Relaxed structures from a DFT study of interstitial H near the interface of SiO2 on Si0.5Ge0.5(001) strained to Si

They can include metastable forms and reference structures, such as a clean host or a free molecule. Learned potentials proposed many of the starting structures, and made any amorphous part.

A periodic cell (Ge44H7O69Si89, charge -1), relaxed in HSE06:
209
Lattice="10.8886 0 0 0 10.8886 0 0.5626 0.159 30.5215" pbc="T T T"
O 2.871 8.153 0.153
O 8.361 2.672 0.278
Si 4.383 4.113 0.629
Si 1.712 7.072 0.609
Si 3.939 9.312 0.645
Si 1.308 1.202 0.692
Si 7.28 1.53 0.773
Si 7.495 7.334 0.782
Si 9.147 9.069 0.755
Si 9.423 3.77 0.902
Si 2.806 5.381 1.872
Ge 5.694 2.765 2.049
Si 8.282 5.486 2.029
Ge 0.137 8.205 1.975
Ge 5.616 8.22 1.956
Si 2.795 10.863 2.007
Si 8.28 10.803 2.104
Ge 0.103 2.597 2.179
Ge 4.189 6.762 3.309
Ge 4.191 1.377 3.366
Si 1.521 4.076 3.384
Ge 9.693 6.787 3.439
Si 1.47 9.547 3.432
Si 6.978 4.15 3.473
Si 6.871 9.558 3.477
Ge 9.6 1.25 3.561
Si 2.857 8.176 4.735
Si 2.869 2.772 4.783
Si 8.296 2.765 4.839
Ge 0.159 5.39 4.843
Ge 5.529 5.436 4.831
Si 8.291 8.204 4.785
Ge 0.126 10.803 4.929
Ge 5.518 10.898 4.865
Ge 1.521 1.397 6.208
Ge 6.938 1.408 6.239
Si 4.162 4.096 6.232
Si 9.634 4.074 6.237
Ge 1.544 6.825 6.204
Ge 6.947 6.841 6.199
Si 4.131 9.517 6.203
Si 9.583 9.494 6.269
Ge 5.559 2.793 7.643
Ge 11.018 2.759 7.644
Si 2.844 5.44 7.632
Si 8.272 5.429 7.582
Ge 5.553 8.227 7.613
Ge 11.01 8.181 7.628
Si 2.815 10.869 7.597
Si 8.265 10.884 7.632
Ge 4.144 1.379 8.985
Ge 9.603 1.378 9.047
Si 1.51 4.106 9.03
Si 6.955 4.138 9.027
Ge 4.176 6.836 9.04
Ge 9.604 6.786 9.002
Si 1.482 9.559 9.015
Si 6.916 9.572 9.029
Si 2.851 2.771 10.411
Si 8.275 2.808 10.43
Ge 10.989 5.411 10.417
Si 8.266 8.201 10.366
Si 2.825 8.25 10.414
Ge 5.516 10.92 10.413
Ge 11.003 10.878 10.448
Ge 5.577 5.455 10.451
Ge 1.531 1.398 11.835
Ge 6.868 1.468 11.805
Si 4.175 4.104 11.822
Ge 1.489 6.829 11.781
Ge 6.968 6.867 11.849
Si 9.565 9.524 11.774
Si 4.124 9.618 11.827
Si 9.627 4.105 11.86
Si 8.179 10.88 13.081
Ge 11.036 2.767 13.246
Si 2.84 5.453 13.171
Ge 10.938 8.171 13.165
Ge 5.534 8.304 13.171
Ge 5.512 2.825 13.322
Si 8.31 5.464 13.252
Si 2.832 10.936 13.309
Ge 9.558 1.278 14.46
Ge 4.179 6.875 14.53
Si 1.418 9.5 14.54
Si 1.557 4.137 14.621
Si 6.878 9.66 14.58
Si 6.95 4.194 14.668
Ge 9.598 6.868 14.704
Ge 4.13 1.454 14.817
Si 8.329 2.722 15.885
Si 2.785 8.216 15.92
Si 8.176 8.333 15.95
Si 10.872 10.756 15.851
Ge 11.078 5.456 16.037
Ge 5.766 5.796 15.981
Si 2.991 3.077 16.212
Ge 5.599 10.956 16.162
O 0.992 0.951 16.552
Si 10.003 3.688 17.19
Si 4.245 4.691 17.319
Si 1.8 6.631 17.342
Si 4.039 9.565 17.334
Si 9.348 9.779 17.326
Si 7.307 1.272 17.4
Ge 7.135 7.009 17.589
Si 0.735 2.073 17.689
O 2.226 2.724 17.669
O 8.393 0.128 17.878
O 3.042 5.693 17.857
H 3.115 10.481 18.068
H 9.481 4.117 18.501
O 5.059 4.113 18.613
O 1.05 7.244 18.649
O 9.895 8.943 18.638
O 6.887 2.2 18.685
Si 5.509 8.437 18.733
O 11.203 1.276 19.037
Si 6.329 3.537 19.425
Si 10.618 7.723 19.435
O 6.051 9.764 19.608
O 7.486 4.651 19.675
O 9.639 6.452 19.686
O 4.846 7.469 19.912
Si 8.157 6.042 20.233
H 7.308 7.23 20.211
Si 10.946 1.321 20.622
O 5.783 3.083 20.869
O 11.14 8.29 20.863
O 9.367 1.26 21.013
O 0.68 2.703 21.137
Si 5.745 10.325 21.092
O 4.699 0.673 21.169
O 0.747 10.896 21.294
Si 4.791 7.565 21.521
O 3.254 2.806 21.589
Si 4.733 2.203 21.706
O 7.099 10.914 21.724
O 1.762 4.974 21.864
O 8.324 5.8 21.854
Si 10.987 9.528 21.874
O 3.276 7.215 21.976
O 5.161 9.085 21.966
Si 8.62 0.301 22.088
Si 1.813 3.355 22.066
O 9.406 9.779 22.128
O 5.801 6.533 22.252
Si 2.484 6.081 22.787
Si 7.134 5.914 22.93
O 5.252 2.286 23.245
O 0.786 9.187 23.291
O 8.684 0.989 23.545
O 6.85 4.427 23.484
O 1.444 2.898 23.568
O 3.575 5.244 23.647
O 1.448 6.729 23.839
Si 6.069 3.251 24.247
O 7.562 6.886 24.159
H 1.79 3.368 24.331
Si 0.677 8.026 24.403
O 10.034 7.633 24.683
Si 8.105 1.11 25.034
O 7.081 2.35 25.121
Si 3.871 5.017 25.2
O 5.062 3.951 25.3
Si 8.648 7.144 25.319
O 7.336 10.626 25.441
O 2.536 4.328 25.82
O 1.327 8.538 25.78
O 4.202 6.434 25.881
O 9.355 1.413 26.015
O 8.859 5.727 26.087
O 5.56 8.716 26.243
H 2.82 10.517 26.306
O 8.112 8.282 26.356
Si 6.991 9.448 26.494
O 0.782 2.619 26.72
Si 4.627 7.581 26.935
Si 2.158 9.35 26.901
Si 2.032 3.544 27.138
Si 10.176 2.165 27.173
O 3.296 8.326 27.483
O 9.399 3.537 27.577
Si 9.051 5.124 27.566
O 3.23 2.642 27.723
O 5.42 4.139 27.955
O 6.942 10.147 27.96
O 5.462 6.815 28.101
O 1.143 9.873 28.056
O 1.669 4.661 28.23
O 10.266 5.977 28.237
O 5.417 1.44 28.272
O 10.363 1.08 28.364
O 7.688 5.356 28.394
Si 4.632 2.831 28.498
Si 6.104 5.435 28.656
Si 6.184 0.22 29.015
Si 0.636 5.497 29.132
Si 11.058 10.677 29.067
O 9.95 9.667 29.689
O 1.463 6.711 29.795
O 5.115 10.216 29.841
H 7.759 7.272 29.873
O 7.269 0.909 29.982
O 4.395 3.155 30.071
H 2.449 2.247 30.204
O 10.924 4.503 30.23
O 5.813 5.349 30.25
O 0.98 0.275 30.371

A periodic cell (Ge88H13O138Si178, charge +1), relaxed in HSE06:
417
Lattice="10.8886 10.8886 0 -10.8886 10.8886 0 0.5626 0.159 30.5215" pbc="T T T"
O -8.016 8.154 0.157
O 2.863 8.154 0.16
O -2.52 2.669 0.288
O -2.507 13.552 0.274
Si 1.697 7.075 0.604
Si -6.942 9.311 0.64
Si 3.937 9.309 0.649
Si -6.499 15.024 0.64
Si 4.405 15.04 0.637
Si 1.712 17.962 0.61
Si -9.57 12.094 0.698
Si 1.33 12.092 0.717
Si -3.378 7.332 0.782
Si -1.739 9.092 0.753
Si -3.595 12.416 0.765
Si 7.286 12.422 0.792
Si -3.383 18.22 0.787
Si -1.747 19.979 0.759
Si -1.45 3.778 0.874
Si -1.43 14.655 0.863
Si 2.81 5.395 1.885
Si 2.824 16.288 1.891
Si -2.581 5.487 2.032
Ge -5.26 8.215 1.952
Ge 0.136 8.217 1.978
Ge 5.624 8.213 1.956
Si -8.078 10.862 2.012
Si 2.814 10.858 2.03
Ge -5.178 13.658 2.042
Si -2.571 16.368 2.016
Ge 0.136 19.104 1.971
Si -2.594 10.811 2.121
Si 8.292 10.81 2.132
Ge 5.708 13.67 2.057
Ge 0.123 2.617 2.169
Ge 0.126 13.5 2.182
Ge -6.675 6.767 3.325
Ge 4.207 6.762 3.321
Si 1.541 4.071 3.39
Ge -1.174 6.786 3.446
Si -9.399 9.538 3.429
Si 1.489 9.535 3.44
Ge -6.676 12.267 3.365
Ge 4.213 12.271 3.376
Si 1.547 14.96 3.393
Ge -1.174 17.671 3.441
Si -3.882 4.146 3.479
Si -4.001 9.546 3.479
Si 6.883 9.544 3.486
Si -3.879 15.027 3.464
Ge -1.259 12.147 3.566
Ge 9.633 12.152 3.563
Ge 0.181 5.383 4.848
Si -8.014 8.172 4.752
Si -2.583 8.19 4.8
Si 2.874 8.167 4.757
Si -8.003 13.648 4.796
Si 2.886 13.649 4.804
Ge -5.327 16.314 4.829
Ge 0.183 16.272 4.847
Ge 5.56 16.32 4.838
Si -2.583 19.076 4.801
Si -2.57 2.759 4.855
Ge 0.149 10.798 4.933
Ge -5.352 10.89 4.862
Ge 5.539 10.892 4.871
Si -2.573 13.645 4.853
Ge 0.152 21.689 4.927
Si -1.226 4.066 6.248
Ge -3.912 6.817 6.223
Ge 1.569 6.799 6.219
Si -6.732 9.513 6.211
Si 4.155 9.512 6.214
Ge -9.338 12.26 6.226
Ge -3.926 12.27 6.245
Ge 1.548 12.259 6.229
Ge 6.966 12.275 6.249
Si -6.695 14.973 6.231
Si -1.224 14.952 6.245
Si 4.194 14.977 6.237
Ge -3.913 17.7 6.223
Ge 1.573 17.691 6.216
Si -1.279 9.484 6.272
Si -1.276 20.376 6.269
Si -2.581 5.406 7.615
Si 2.874 5.415 7.647
Ge -5.315 8.211 7.62
Ge 0.144 8.16 7.633
Ge 5.572 8.21 7.623
Si -8.041 10.849 7.627
Si 2.846 10.848 7.631
Si -2.597 10.859 7.646
Si 8.297 10.866 7.646
Ge -5.308 13.656 7.644
Ge 5.586 13.663 7.649
Si -2.579 16.29 7.617
Si 2.879 16.31 7.65
Ge 0.149 19.054 7.629
Ge 0.154 2.739 7.654
Ge 0.153 13.627 7.657
Si 1.543 4.074 9.043
Ge -1.247 6.77 9.029
Si -3.943 9.539 9.041
Si 1.506 9.521 9.032
Si 6.948 9.546 9.037
Ge -6.708 12.249 9.011
Ge 4.18 12.255 9.008
Si -3.903 14.974 9.04
Si 1.55 14.963 9.038
Si 6.987 14.986 9.046
Ge -1.237 17.658 9.023
Si 1.515 20.41 9.031
Ge 4.199 6.816 9.056
Ge -1.258 12.238 9.059
Ge 9.633 12.247 9.065
Ge 4.21 17.707 9.058
Si 2.877 2.742 10.438
Ge 0.14 5.381 10.439
Si -2.599 8.169 10.393
Si 2.841 8.21 10.448
Si 8.299 8.176 10.38
Ge -5.335 10.888 10.434
Ge 5.558 10.899 10.432
Si 2.885 13.637 10.441
Ge -5.284 16.303 10.447
Ge 0.16 16.278 10.435
Si 2.858 19.105 10.447
Ge 0.136 10.839 10.462
Si -2.592 13.639 10.462
Si 8.303 13.659 10.468
Ge 5.615 16.316 10.463
Ge 0.148 21.737 10.457
Si 4.215 4.076 11.839
Ge 1.518 6.785 11.837
Si -1.302 9.488 11.802
Si 9.603 9.49 11.791
Si -6.723 9.584 11.85
Si 4.154 9.591 11.829
Ge 1.559 12.242 11.836
Si -1.216 14.953 11.844
Si 4.222 14.972 11.847
Ge -3.883 17.7 11.837
Ge 1.56 17.664 11.834
Si -1.23 4.079 11.881
Ge -3.882 6.818 11.874
Ge -9.324 12.24 11.851
Ge -3.977 12.28 11.862
Ge 6.906 12.309 11.86
Si 8.243 10.837 13.137
Si 2.878 5.394 13.225
Ge 0.047 8.124 13.205
Ge 5.575 8.248 13.155
Ge -5.312 8.255 13.197
Si -2.672 10.802 13.171
Ge 0.176 13.616 13.239
Si -2.536 16.302 13.231
Ge 0.098 19.026 13.176
Ge 0.178 2.727 13.251
Si -2.545 5.423 13.292
Si -8.017 10.898 13.327
Si 2.858 10.894 13.312
Ge -5.351 13.668 13.341
Si 2.923 16.302 13.253
Ge 5.552 13.698 13.363
Si 1.43 9.473 14.536
Ge -1.288 12.146 14.482
Ge 9.614 12.141 14.505
Ge 4.186 6.895 14.554
Si 6.888 9.585 14.594
Si 1.593 14.954 14.627
Ge 4.27 17.743 14.624
Si 1.473 20.339 14.555
Si 1.586 4.066 14.652
Si -3.985 9.552 14.672
Si -3.853 15.011 14.65
Si 7.017 15.039 14.734
Ge -1.203 17.641 14.68
Ge -1.261 6.796 14.771
Ge -6.72 12.294 14.838
Ge 4.146 12.309 14.806
Si 8.366 8.311 15.915
Si 0.027 10.743 15.862
Si -2.52 13.559 15.931
Si 0.072 21.629 15.863
Ge 5.751 5.654 15.967
Si 2.754 8.189 15.954
Si 8.38 13.554 15.953
Si 2.819 19.07 15.971
Ge 0.237 5.384 16.078
Ge -5.069 5.713 16.119
Si -2.649 8.251 16.093
Ge 5.616 10.913 16.14
Ge 0.259 16.276 16.063
Si 3.014 3.002 16.235
Ge -5.267 10.903 16.197
Si 2.997 13.893 16.224
O 1.096 0.908 16.577
O 1.048 11.804 16.574
Si -0.808 3.61 17.243
Si -0.834 14.527 17.214
Ge 6.656 7.468 17.251
Si 3.913 9.682 17.296
Si 4.223 4.627 17.364
Si 1.809 6.591 17.387
Si -6.899 9.607 17.379
Si -1.474 9.777 17.369
Si 9.453 9.776 17.356
Si -3.57 12.104 17.423
Si 7.318 12.065 17.398
Si 4.23 15.492 17.357
Si 1.839 17.476 17.373
Si 0.811 2.011 17.731
O 2.298 2.673 17.727
Si 0.772 12.918 17.718
O 2.266 13.563 17.708
Ge -3.948 7.172 17.785
O 3.079 5.682 17.893
O 8.397 10.92 17.884
O -2.473 10.978 17.908
O 3.068 16.53 17.898
H 3.016 10.66 17.966
H -7.823 10.556 18.059
H -1.313 14.95 18.541
H -1.252 4.016 18.587
O 5.013 14.86 18.635
O -5.824 14.955 18.634
O 1.092 7.225 18.698
O -0.91 8.97 18.681
O 6.806 12.904 18.693
O -4.022 13.015 18.704
O 1.103 18.105 18.679
O -0.925 19.819 18.659
Si 5.244 8.648 18.849
Si -5.542 8.547 18.91
O 0.298 12.13 19.045
O 0.348 1.206 19.055
O -3.347 4.47 19.431
Si -0.264 7.687 19.441
Si 6.319 14.286 19.383
Si -4.537 14.374 19.413
Si -0.227 18.578 19.441
O -1.295 6.426 19.477
H 7.26 7.047 19.456
O -3.347 15.494 19.5
O -1.264 17.318 19.524
Si -2.872 6.019 19.667
O -4.919 9.835 19.733
O 5.923 9.881 19.682
O 4.778 7.548 19.954
Si -2.737 16.895 20.048
O -6.116 7.532 20.069
Si 0.089 1.266 20.648
Si 0.038 12.151 20.637
O 0.159 8.17 20.923
O 5.849 13.949 20.872
O -5.017 14.036 20.899
O 0.216 19.086 20.903
O -1.544 12.101 21.023
O 9.394 12.109 21.024
O 0.734 2.645 21.144
Si -5.223 10.416 21.219
Si 5.694 10.399 21.215
O 0.71 10.8 21.239
O -6.203 11.696 21.226
O 0.687 13.517 21.163
O -3.135 6.312 21.251
O -10.131 10.817 21.286
O 4.666 11.631 21.332
O 3.271 13.819 21.526
O -7.584 13.871 21.544
Si 4.685 7.621 21.584
Si -6.299 7.69 21.676
Si -6.134 13.227 21.742
O -2.722 16.951 21.657
O -3.831 10.906 21.843
O 7.103 10.906 21.768
Si 4.728 13.199 21.752
O 1.664 4.991 21.928
Si 0.055 9.464 21.886
O 1.642 15.86 21.892
Si 0.094 20.357 21.894
O 3.173 7.242 21.984
O 5.082 9.131 22.025
O 3.07 18.169 22.032
Si 1.827 3.37 22.077
O -5.947 9.229 22.057
O 9.398 9.732 22.112
Si -2.283 11.168 22.136
Si 8.641 11.16 22.11
Si 1.803 14.24 22.068
O -1.519 9.744 22.152
O 5.705 6.579 22.259
O -5.323 6.721 22.512
Si -3.842 6.114 22.701
Si 2.421 6.093 22.835
Si 2.355 16.964 22.835
Si -3.8 16.905 22.87
O -3.906 4.555 23.15
O 0.797 9.181 23.279
O -5.641 13.323 23.278
O 5.236 13.397 23.273
O 0.794 20.041 23.302
O -3.937 15.378 23.354
O 1.529 2.835 23.564
O 3.56 5.277 23.645
O 8.74 11.831 23.562
O -2.161 11.88 23.571
O 1.519 13.727 23.566
O 3.492 16.137 23.63
O 1.432 6.744 23.919
O -3.103 6.942 23.878
O 1.336 17.566 23.924
Si 6.217 14.377 24.111
O -3.342 17.844 24.096
Si -4.735 14.272 24.224
H 1.894 3.278 24.335
H 1.958 14.133 24.319
Si 0.715 8.085 24.459
Si 0.634 18.918 24.452
O -0.915 18.59 24.679
O -0.804 7.728 24.794
Si -2.775 12.049 25.047
Si 8.108 12.089 25.017
O 7.226 13.441 24.95
O -3.732 13.349 25.074
Si 3.9 5.086 25.203
Si -2.243 7.189 25.226
O 5.34 15.218 25.177
Si 3.931 15.991 25.166
O -5.671 15.063 25.271
Si -2.301 18.112 25.308
O -3.626 10.719 25.434
O 7.217 10.795 25.456
O 2.635 4.272 25.811
O 1.425 8.655 25.771
O 2.748 15.088 25.815
O 4.066 17.439 25.844
O 1.279 19.441 25.819
O 4.123 6.526 25.876
O -2.099 5.778 26.02
O -1.535 12.309 26.045
O 9.341 12.33 26.028
O -2.108 16.711 26.1
O -2.897 8.307 26.209
O -5.416 8.794 26.225
O 5.509 8.791 26.233
O 8.05 8.404 26.281
H -8.133 10.556 26.281
Si -3.968 9.502 26.448
H 2.887 10.614 26.415
Si 6.926 9.558 26.471
O 0.775 2.657 26.704
O 0.793 13.549 26.675
Si -6.335 7.649 26.926
Si 4.605 7.64 26.947
Si 2.109 20.291 26.917
Si 2.198 9.436 26.954
Si 2.037 3.562 27.135
Si 2.063 14.435 27.124
Si -0.722 2.216 27.171
Si -0.695 13.1 27.166
O -1.51 3.594 27.524
Si -1.883 5.177 27.507
O -7.639 8.4 27.523
O -1.48 14.48 27.523
O 3.301 8.385 27.553
Si -1.863 16.059 27.559
O -7.697 13.536 27.786
O 3.166 13.503 27.835
O -3.961 10.158 27.935
O 5.331 15.049 27.935
O -5.484 6.836 28.048
O 6.921 10.19 27.962
O -5.517 15.045 27.96
O 5.469 6.835 28.064
O 1.134 9.925 28.074
O 1.658 15.634 28.112
O 1.097 20.827 28.061
O 1.644 4.733 28.158
O -0.667 6.02 28.199
O -0.651 16.905 28.246
O -3.259 5.382 28.321
O -5.479 12.344 28.287
O 5.412 12.36 28.297
O -0.494 12.044 28.384
O 10.345 12.043 28.386
O -3.225 16.235 28.401
Si -6.276 13.727 28.526
Si 4.599 13.73 28.538
Si -4.81 16.339 28.646
Si 6.049 16.347 28.609
Si -4.703 11.114 29.01
Si 6.171 11.132 29.036
Si 0.599 5.528 29.088
Si 0.166 10.733 29.086
Si 11.021 10.736 29.083
Si 0.636 16.398 29.092
O -0.948 9.719 29.695
O 9.917 9.717 29.7
O 1.429 6.718 29.799
O -5.762 10.213 29.841
O 1.466 17.584 29.803
H -3.106 7.242 29.876
O 5.105 10.227 29.852
H -3.117 18.149 29.88
O -3.608 11.792 29.978
O 7.261 11.8 30.011
O -6.486 14.049 30.102
O 4.411 14.059 30.113
H 2.468 2.234 30.204
O 0.009 4.498 30.165
H 2.486 13.128 30.235
O 0.065 15.347 30.163
O -5.104 16.27 30.242
O 5.796 16.268 30.214
O -9.941 11.191 30.397
O 0.972 11.185 30.406
